Relaxed surfaces of YOF (P4/nmm)

Miller indices refer to the conventional cell with roughly a = 3.9 Å, c = 5.3 Å. A slab's termination, or an adsorbate's site, needn't be the most stable one. Unless it was free, the lattice is the bulk crystal's, which may come from another functional.

A (101) slab (10 F, 10 O and 10 Y atoms), relaxed in r2SCAN:
30
Lattice="3.8333 0 0 0 6.6634 0 0 0 29.4097" pbc="T T F"
F 0.958 0.493 7.709
O 2.875 3.948 7.654
Y 0.958 4.819 8.359
Y 2.875 1.874 8.566
O 0.958 2.793 9.231
F 2.875 6.13 9.296
O 2.875 1.722 10.788
F 0.958 5.007 10.769
Y 0.958 2.644 11.46
Y 2.875 6.324 11.68
O 0.958 0.589 12.343
F 2.875 3.939 12.364
F 0.958 2.819 13.918
O 2.875 6.166 13.925
Y 0.958 0.434 14.583
Y 2.875 4.119 14.827
F 2.875 1.734 15.492
O 0.958 5.051 15.485
F 0.958 0.614 17.046
O 2.875 3.964 17.067
Y 0.958 4.893 17.73
Y 2.875 1.909 17.95
O 0.958 2.831 18.622
F 2.875 6.21 18.641
F 0.958 5.087 20.114
O 2.875 1.76 20.179
Y 0.958 2.679 20.843
Y 2.875 6.398 21.051
F 2.875 4.06 21.701
O 0.958 0.605 21.755

A (001) slab (6 F, 6 O and 6 Y atoms), relaxed in r2SCAN:
18
Lattice="3.8333 0 0 0 3.8333 0 0 0 31.6511" pbc="T T F"
F 2.875 0.958 7.904
Y 0.958 0.958 9.191
O 0.958 2.875 10.187
O 2.875 0.958 10.514
Y 2.875 2.875 11.517
F 0.958 2.875 12.977
F 2.875 0.958 13.204
Y 0.958 0.958 14.672
O 0.958 2.875 15.756
O 2.875 0.958 15.895
Y 2.875 2.875 16.98
F 0.958 2.875 18.447
F 2.875 0.958 18.674
Y 0.958 0.958 20.134
O 0.958 2.875 21.137
O 2.875 0.958 21.464
Y 2.875 2.875 22.46
F 0.958 2.875 23.747

A (201) slab (12 F, 12 O and 12 Y atoms), relaxed in r2SCAN:
36
Lattice="3.8333 0 0 0 11.5551 0 0 0 26.1488" pbc="T T F"
O 2.875 11.139 7.736
Y 0.958 0.596 8.257
F 2.875 2.11 8.565
F 0.958 8.012 8.637
Y 2.875 9.464 9.211
O 2.875 5.054 9.354
O 0.958 10.539 9.609
Y 0.958 6.007 9.865
F 0.958 1.596 10.349
F 2.875 7.467 10.498
Y 2.875 3.222 10.63
O 0.958 4.221 11.128
O 2.875 9.966 11.383
Y 0.958 11.037 11.808
F 2.875 0.96 12.165
F 0.958 6.745 12.166
Y 2.875 8.256 12.806
O 2.875 3.575 12.926
O 0.958 9.307 13.223
Y 0.958 4.626 13.343
F 0.958 0.367 13.984
F 2.875 6.137 13.982
Y 2.875 1.845 14.341
O 0.958 2.916 14.765
O 2.875 8.661 15.021
Y 0.958 9.66 15.519
F 0.958 5.414 15.65
F 2.875 11.285 15.8
Y 2.875 6.875 16.284
O 2.875 2.343 16.54
O 0.958 7.828 16.794
Y 0.958 3.418 16.938
F 2.875 4.87 17.512
F 0.958 10.772 17.584
Y 2.875 0.73 17.892
O 0.958 1.743 18.412

A (103) slab (14 F, 14 O and 14 Y atoms), relaxed in r2SCAN with the first 20 atoms held:
42
Lattice="3.8333 0 0 0 12.7262 0 0 0 29.2548" pbc="T T F"
Y 0.958 11.224 11.974
Y 2.875 5.041 12.355
F 0.958 0.903 12.575
O 2.875 7.267 12.575
O 0.958 5.535 13.396
F 2.875 11.898 13.396
Y 0.958 7.76 13.616
Y 2.875 1.577 13.997
O 2.875 3.803 14.217
F 0.958 10.166 14.217
O 0.958 2.071 15.038
F 2.875 8.434 15.038
Y 0.958 4.296 15.258
Y 2.875 10.84 15.639
O 2.875 0.339 15.859
F 0.958 6.702 15.859
F 2.875 4.97 16.68
O 0.958 11.333 16.68
Y 0.958 0.832 16.899
Y 2.875 7.376 17.281
F 0.958 11.691 7.851
Y 2.875 12.238 9.051
O 2.875 1.679 9.333
F 0.958 7.81 9.617
O 0.958 12.61 10.254
Y 0.958 2.025 10.399
Y 2.875 8.541 10.728
O 2.875 10.715 10.757
F 0.958 4.372 10.95
F 2.875 2.66 11.836
O 0.958 9.064 11.861
F 0.958 3.213 17.419
O 2.875 9.536 17.394
F 2.875 1.502 18.304
O 0.958 7.884 18.498
Y 0.958 10.058 18.527
Y 2.875 3.848 18.856
O 2.875 5.99 19.001
F 2.875 10.789 19.638
O 0.958 4.194 19.922
Y 0.958 6.362 20.204
F 2.875 6.908 21.404
